Relaxed structures: F-43m BeS(110) on F-43m BAs(110)

1 cell of BeS(110) on 1 of BAs(110), with [1-10] along [1-10]; the film is strained by −1.7% and −1.7% in the plane and +1.0% along its normal. The learned potential PET-MAD placed the film on the substrate, for up to three pairs of terminations. DFT then relaxed up to 6 Å on each side of the interface, with the rest of the substrate held and the rest of the film rigid, and the same atoms of each slab alone.

The interface (14 As, 14 B, 11 Be and 11 S atoms), relaxed in r2SCAN+rVV10:
50
Lattice="3.3803 0 0 0 4.7805 0 0 0 56" pbc="T T F"
As 3.377 1.116 7.378
B 1.687 2.119 7.905
As 1.69 3.611 9.22
B 3.379 4.776 9.204
As 0.003 1.188 10.906
B 1.693 2.383 10.923
B 0 0 12.598
As 1.69 3.585 12.598
As 0 1.195 14.288
B 1.69 2.39 14.288
B 0 0 15.978
As 1.69 3.585 15.978
As 0 1.195 17.669
B 1.69 2.39 17.669
B 0 0 19.359
As 1.69 3.585 19.359
As 0 1.195 21.049
B 1.69 2.39 21.049
B 0 0 22.739
As 1.69 3.585 22.739
As 0 1.195 24.429
B 1.69 2.39 24.429
As 1.69 3.583 26.109
B 0 4.778 26.125
As 0 1.201 27.817
B 1.69 2.394 27.788
As 1.69 3.549 29.488
B 0 4.744 29.487
S 3.38 0.967 31.18
Be 1.689 2.198 31.224
Be 3.379 4.535 32.924
S 1.689 3.33 32.968
S 3.379 0.939 34.665
Be 1.689 2.147 34.684
S 1.689 3.328 36.407
Be 3.378 4.539 36.407
S 3.379 0.937 38.145
Be 1.688 2.148 38.145
S 1.689 3.328 39.883
Be 3.378 4.539 39.883
S 3.379 0.937 41.621
Be 1.688 2.148 41.62
S 1.689 3.328 43.358
Be 3.378 4.539 43.358
S 3.379 0.929 45.101
Be 1.688 2.143 45.066
S 1.69 3.329 46.805
Be 3.38 4.54 46.873
Be 1.686 1.806 48.152
S 3.377 0.863 48.656

The strained slab of F-43m BeS(110) alone (11 Be and 11 S atoms), relaxed in r2SCAN+rVV10:
22
Lattice="3.3803 0 0 0 4.7805 0 0 0 30.72" pbc="T T F"
S 3.375 0.856 6.577
Be 1.685 1.813 7.06
S 1.685 3.313 8.43
Be 3.376 4.527 8.355
S 3.376 0.912 10.142
Be 1.685 2.126 10.17
S 1.686 3.312 11.884
Be 3.375 4.523 11.884
S 3.376 0.922 13.622
Be 1.685 2.133 13.621
S 1.686 3.312 15.36
Be 3.375 4.523 15.359
S 3.376 0.922 17.097
Be 1.685 2.133 17.097
S 1.686 3.312 18.835
Be 3.375 4.523 18.835
Be 1.686 2.127 20.543
S 3.377 0.913 20.578
S 1.687 3.313 22.282
Be 3.377 4.525 22.35
Be 1.684 1.79 23.628
S 3.374 0.848 24.133
